Relaxed structures: F-43m ZnTe(110) on Ia-3 Dy2O3(110)

6 cells of ZnTe(110) on 2 of Dy2O3(110), with [1-1-1] along [001]; the film is strained by +0.3% and +0.3% in the plane and −0.1% along its normal. The learned potential PET-MAD placed the film on the substrate, for up to three pairs of terminations. DFT then relaxed up to 6 Å on each side of the interface, with the rest of the substrate held and the rest of the film rigid, and the same atoms of each slab alone.

The strained slab of F-43m ZnTe(110) alone (54 Te and 54 Zn atoms), relaxed in r2SCAN+rVV10:
108
Lattice="6.1025 8.6302 0 -12.205 8.6302 0 0 0 30.72" pbc="T T F"
Te -3.271 4.03 6.59
Te 2.828 4.025 6.593
Te -9.377 8.34 6.593
Te -3.275 8.343 6.593
Te 2.826 8.341 6.597
Te -3.273 12.658 6.594
Zn -4.487 6.186 7.319
Zn 1.615 6.183 7.32
Zn -10.589 10.498 7.321
Zn -4.487 10.501 7.321
Zn 1.618 10.501 7.321
Zn -4.489 14.813 7.319
Zn -1.919 4.028 8.845
Zn -8.022 8.342 8.847
Zn -1.919 8.344 8.847
Zn 4.184 8.343 8.848
Zn -8.021 12.658 8.847
Zn -1.918 12.659 8.847
Te -0.39 1.869 8.949
Te -6.492 6.185 8.947
Te -0.39 6.184 8.948
Te -6.492 10.497 8.949
Te -0.39 10.499 8.949
Te -6.493 14.814 8.948
Te -3.416 4.018 11.049
Te 2.686 4.018 11.05
Te -9.52 8.332 11.05
Te -3.417 8.332 11.05
Te -3.416 12.648 11.05
Zn 1.161 1.861 11.089
Zn -4.942 6.176 11.088
Zn 1.16 6.176 11.089
Te 2.686 8.332 11.05
Zn -4.941 10.491 11.09
Zn 1.161 10.491 11.089
Zn -4.943 14.805 11.089
Te -0.382 1.852 13.21
Zn -1.903 4.011 13.211
Te -6.485 6.168 13.21
Te -0.382 6.168 13.21
Zn -8.005 8.326 13.211
Zn -1.903 8.326 13.211
Zn 4.199 8.326 13.211
Te -6.485 10.483 13.21
Te -0.382 10.483 13.21
Zn -8.005 12.641 13.211
Zn -1.903 12.641 13.211
Te -6.485 14.798 13.21
Zn 1.148 1.854 15.36
Te -3.434 4.01 15.36
Te 2.669 4.01 15.36
Zn -4.954 6.169 15.36
Zn 1.148 6.169 15.36
Te -9.536 8.325 15.36
Te -3.434 8.325 15.36
Te 2.669 8.325 15.36
Zn -4.954 10.484 15.36
Zn 1.148 10.484 15.36
Te -3.434 12.64 15.36
Zn -4.954 14.799 15.36
Te -0.382 1.852 17.509
Zn -1.903 4.011 17.51
Te -6.485 6.168 17.509
Te -0.382 6.168 17.509
Zn -8.005 8.326 17.51
Zn -1.903 8.326 17.51
Zn 4.199 8.326 17.51
Te -6.485 10.483 17.509
Te -0.382 10.483 17.509
Zn -8.005 12.641 17.51
Zn -1.903 12.641 17.51
Te -6.485 14.798 17.509
Zn 1.157 1.847 19.63
Zn -4.945 6.162 19.63
Zn 1.157 6.162 19.63
Zn -4.945 10.478 19.63
Zn 1.157 10.478 19.63
Zn -4.945 14.793 19.63
Te -3.418 4.004 19.671
Te 2.684 4.004 19.671
Te -9.521 8.319 19.671
Te -3.418 8.319 19.671
Te 2.685 8.319 19.671
Te -3.418 12.634 19.671
Te -0.39 1.84 21.774
Te -6.493 6.155 21.774
Te -0.39 6.155 21.774
Te -6.493 10.471 21.774
Te -0.39 10.471 21.774
Te -6.493 14.786 21.774
Zn -1.921 3.998 21.876
Zn -8.023 8.314 21.876
Zn -1.921 8.314 21.876
Zn 4.182 8.314 21.876
Zn -8.023 12.629 21.876
Zn -1.921 12.629 21.876
Zn -4.49 6.155 23.406
Zn 1.612 6.156 23.406
Zn -10.593 10.471 23.406
Zn -4.49 10.471 23.406
Zn 1.612 10.471 23.406
Zn -4.49 14.786 23.406
Te -3.273 3.997 24.13
Te -9.376 8.312 24.13
Te -3.273 8.312 24.13
Te 2.829 8.312 24.13
Te -9.376 12.627 24.13
Te -3.273 12.627 24.13

The interface (80 Dy, 120 O, 54 Te and 54 Zn atoms), relaxed in r2SCAN+rVV10:
308
Lattice="6.1025 8.6302 0 -12.205 8.6302 0 0 0 50.4" pbc="T T F"
O 0.855 4.252 6.615
O -2.197 12.883 6.615
O -8.381 10.965 6.677
O 0.773 10.965 6.677
O -2.51 5.915 6.833
Dy -7.895 8.844 6.802
Dy 1.259 8.844 6.802
O -5.561 14.545 6.833
O -6.71 6.97 6.874
O 2.444 6.97 6.874
Dy 1.538 2.22 6.982
Dy -4.55 6.518 7.011
Dy 4.603 6.518 7.011
Dy -1.514 10.85 6.982
O -0.663 1.954 7.185
Dy -1.242 4.162 7.16
O -9.94 8.647 7.224
O -0.786 8.647 7.224
O -3.714 10.584 7.185
Dy -4.293 12.792 7.16
Dy -7.433 5.336 8.327
Dy 1.72 5.336 8.327
O -5.121 5.219 8.604
Dy -1.712 7.254 8.64
O -3.91 7.819 8.565
O 5.244 7.819 8.565
O -6.963 9.442 8.626
O 2.191 9.442 8.626
O -8.172 13.849 8.604
Dy -4.764 15.884 8.64
Dy -7.804 11.621 8.716
Dy 1.349 11.621 8.716
O 2.08 3.1 8.901
O -2.562 3.377 8.861
O -0.466 5.39 8.862
O -0.971 11.73 8.901
O -5.613 12.008 8.861
O -3.517 14.021 8.862
Dy -1.689 1.255 8.967
Dy -4.74 9.885 8.967
O -9.888 8.53 10.277
O -0.734 8.53 10.277
O -7.102 6.427 10.352
O 2.052 6.427 10.352
Dy -4.781 6.618 10.396
Dy 4.372 6.618 10.396
O -0.462 2.306 10.541
O -3.514 10.936 10.541
Dy -1.512 4.323 10.616
Dy -7.633 8.63 10.629
Dy 1.521 8.63 10.629
Dy -4.564 12.954 10.616
O -2.577 6.33 10.68
O -5.628 14.96 10.68
Dy -10.474 10.652 10.844
Dy -1.32 10.652 10.844
O -8.157 10.84 10.844
O 0.997 10.84 10.844
O -5.364 8.703 10.939
O 3.79 8.703 10.939
Dy -10.483 7.412 12.241
Dy -1.329 7.412 12.241
O -2.576 3.229 12.317
O -5.106 5.572 12.327
O -5.628 11.86 12.317
O -8.157 14.202 12.327
O -0.475 5.247 12.405
O -3.526 13.878 12.405
Dy -1.329 1.357 12.482
Dy -7.431 5.672 12.482
Dy 1.722 5.672 12.482
Dy -4.38 9.987 12.482
O 2.054 3.459 12.559
O -8.301 7.831 12.637
O 0.852 7.831 12.637
O -11.353 9.435 12.647
O -2.199 9.435 12.647
O -0.997 12.089 12.559
Dy -4.774 3.375 12.723
Dy -7.825 12.006 12.723
O -5.25 8.624 14.031
O 3.904 8.624 14.031
Dy -1.722 4.454 14.11
O -2.324 6.708 14.119
Dy -4.774 13.084 14.11
O -5.375 15.338 14.119
O -8.427 10.47 14.262
O 0.727 10.47 14.262
Dy 1.526 2.158 14.35
O -0.727 2.476 14.439
Dy -4.577 6.473 14.35
Dy 4.577 6.473 14.35
Dy -1.526 10.788 14.35
O -3.779 11.106 14.439
O -6.83 6.237 14.582
O 2.324 6.237 14.582
Dy -7.431 8.491 14.591
Dy 1.722 8.491 14.591
O -3.904 4.321 14.67
O -6.955 12.951 14.67
Dy -1.329 0.94 15.978
Dy -4.38 9.57 15.978
O 2.199 3.51 16.054
O -0.852 5.114 16.064
O -11.208 9.486 16.142
O -2.054 9.486 16.142
O -0.852 12.14 16.054
O -3.904 13.744 16.064
Dy -1.722 7.273 16.219
Dy -7.825 11.588 16.219
Dy 1.329 11.588 16.219
Dy -4.774 15.904 16.219
O -8.679 7.698 16.296
O 0.475 7.698 16.296
O -4.048 7.374 16.374
O 5.106 7.374 16.374
O -6.577 9.716 16.384
O 2.576 9.716 16.384
Dy -7.825 5.533 16.46
Dy 1.329 5.533 16.46
Dy 1.329 2.297 17.847
O -3.779 4.233 17.768
Dy -1.722 10.927 17.847
O -6.83 12.863 17.768
O -0.997 2.112 17.856
O -4.048 10.743 17.856
O -6.577 6.612 17.999
O 2.576 6.612 17.999
Dy -1.526 4.315 18.087
Dy -7.628 8.63 18.087
Dy 1.526 8.63 18.087
Dy -4.577 12.945 18.087
O -8.679 10.648 18.176
O 0.475 10.648 18.176
Dy -4.38 6.334 18.328
O -2.054 6.518 18.319
Dy -7.431 14.964 18.328
O -5.106 15.148 18.319
O 0.727 4.397 18.407
O -2.324 13.028 18.407
Dy -4.364 3.124 19.725
Dy -7.464 11.73 19.709
O -8.706 7.546 19.77
O 0.469 7.531 19.783
O -11.187 9.888 19.847
O -2.064 9.872 19.776
Dy -7.422 5.681 19.945
O -6.591 9.571 19.862
O 2.591 9.561 19.87
Dy -4.39 9.963 19.926
Dy -1.335 1.366 19.955
Dy 1.737 5.662 19.955
O -4.045 7.789 19.99
O 5.139 7.766 20.019
O -2.172 3.546 20.13
O -5.258 5.144 20.094
O -5.268 12.156 20.113
O -8.296 13.755 20.091
Dy -1.732 7.7 20.156
Dy -4.789 16.317 20.198
O 0.719 10.995 21.543
O 0.952 4.264 21.572
Dy -7.822 8.753 21.571
Dy 1.336 8.759 21.578
O -8.499 11.009 21.575
O -2.245 12.988 21.569
O -2.352 6.205 21.747
Dy -1.514 10.796 21.827
O -5.27 14.795 21.845
Dy 1.488 2.125 21.884
Dy 4.555 6.458 21.89
Dy -4.624 6.554 21.886
O -6.869 6.787 21.872
O 2.335 6.787 21.886
O -0.746 1.949 22.048
O -3.787 10.542 22.017
Dy -4.436 12.746 22.014
Dy -1.343 4.209 22.179
O -0.859 8.651 22.157
O -10.006 8.62 22.263
O -5.169 5.024 23.257
O 5.33 7.935 23.325
O -6.779 9.487 23.301
Dy 1.749 5.238 23.394
O -8.238 13.63 23.378
Dy -1.243 13.801 23.377
Dy -1.747 7.28 23.525
O -3.842 7.922 23.535
O 2.226 9.456 23.453
Dy -7.773 11.556 23.577
Dy 1.295 11.579 23.619
O -5.639 11.997 23.618
Dy -4.823 15.931 23.642
O -2.571 3.272 23.697
O -0.357 5.651 23.65
O -0.979 11.635 23.74
Dy 4.267 9.82 23.761
Dy -4.806 9.867 23.809
O 1.965 2.991 24.061
O -3.145 14.582 24.419
Zn -10.442 11.109 25.888
Te 2.073 7.362 26.238
Zn -2.74 13.971 26.177
Te 0.13 0.345 26.371
Te -6.113 4.586 26.444
Te -2.033 5.935 26.44
Te -3.887 11.586 26.421
Te -7.998 10.21 26.459
Zn -4.471 6.429 27.041
Zn -6.327 12.104 26.965
Zn -0.342 7.764 27.094
Zn 3.707 9.188 27.051
Te 1.124 3.8 28.339
Zn 2.531 5.998 28.481
Te -9.137 6.717 28.474
Te -7.073 14.026 28.545
Te -3.054 2.48 28.617
Zn -1.366 4.549 28.581
Zn 0.466 11.866 28.596
Zn -5.505 16.186 28.604
Te -5.086 8.276 28.708
Zn -7.661 8.879 28.678
Te -0.96 9.654 28.703
Zn -3.492 10.379 28.661
Zn 1.541 2.51 30.643
Te 0.03 0.328 30.745
Te -1.976 6.003 30.722
Te 2.093 7.433 30.694
Zn -6.594 12.55 30.71
Zn -2.531 13.982 30.695
Te -6.087 4.627 30.773
Zn -4.517 6.744 30.767
Zn -0.439 8.149 30.8
Zn 3.574 9.621 30.754
Te -8.131 10.39 30.763
Te -4.048 11.83 30.77
Te -3.018 2.45 32.882
Te 1.05 3.888 32.882
Zn -1.492 4.602 32.883
Zn 2.576 6.04 32.883
Te -9.12 6.765 32.882
Te -5.052 8.203 32.882
Zn -7.594 8.917 32.883
Te -0.984 9.642 32.882
Zn -3.526 10.356 32.883
Zn 0.542 11.794 32.883
Te -7.086 13.957 32.882
Zn -5.56 16.109 32.883
Te 0.033 0.292 35.032
Zn 1.559 2.445 35.033
Te -6.069 4.607 35.032
Te -2.001 6.046 35.032
Zn -4.543 6.76 35.033
Te 2.068 7.484 35.032
Zn -0.475 8.198 35.033
Zn 3.594 9.636 35.033
Te -8.103 10.361 35.032
Te -4.035 11.799 35.032
Zn -6.577 12.513 35.033
Zn -2.509 13.952 35.033
Te -3.018 2.45 37.182
Te 1.05 3.888 37.182
Zn -1.492 4.602 37.182
Zn 2.576 6.04 37.182
Te -9.12 6.765 37.182
Te -5.052 8.203 37.182
Zn -7.594 8.917 37.182
Te -0.984 9.642 37.182
Zn -3.526 10.356 37.182
Zn 0.542 11.794 37.182
Te -7.086 13.957 37.182
Zn -5.56 16.109 37.182
Te 0.044 0.28 39.343
Zn 1.568 2.438 39.302
Te -6.058 4.595 39.343
Te -1.99 6.033 39.343
Zn -4.534 6.753 39.302
Te 2.079 7.471 39.343
Zn -0.466 8.191 39.302
Zn 3.603 9.63 39.302
Te -8.092 10.348 39.343
Te -4.024 11.786 39.343
Zn -6.568 12.507 39.302
Zn -2.5 13.945 39.302
Te -3.009 2.461 41.446
Te 1.059 3.899 41.446
Te -9.112 6.776 41.446
Te -5.043 8.214 41.446
Te -0.975 9.653 41.446
Te -7.077 13.968 41.446
Zn -1.486 4.623 41.548
Zn 2.583 6.061 41.548
Zn -7.588 8.938 41.548
Zn -3.52 10.377 41.548
Zn 0.548 11.815 41.548
Zn -5.554 16.13 41.548
Zn -4.376 6.327 43.078
Zn -0.308 7.765 43.078
Zn 3.761 9.204 43.078
Zn -10.478 10.642 43.078
Zn -6.41 12.08 43.078
Zn -2.342 13.519 43.078
Te 0.099 0.145 43.802
Te -6.004 4.46 43.802
Te -1.935 5.899 43.802
Te 2.133 7.337 43.802
Te -8.038 10.214 43.802
Te -3.969 11.652 43.802
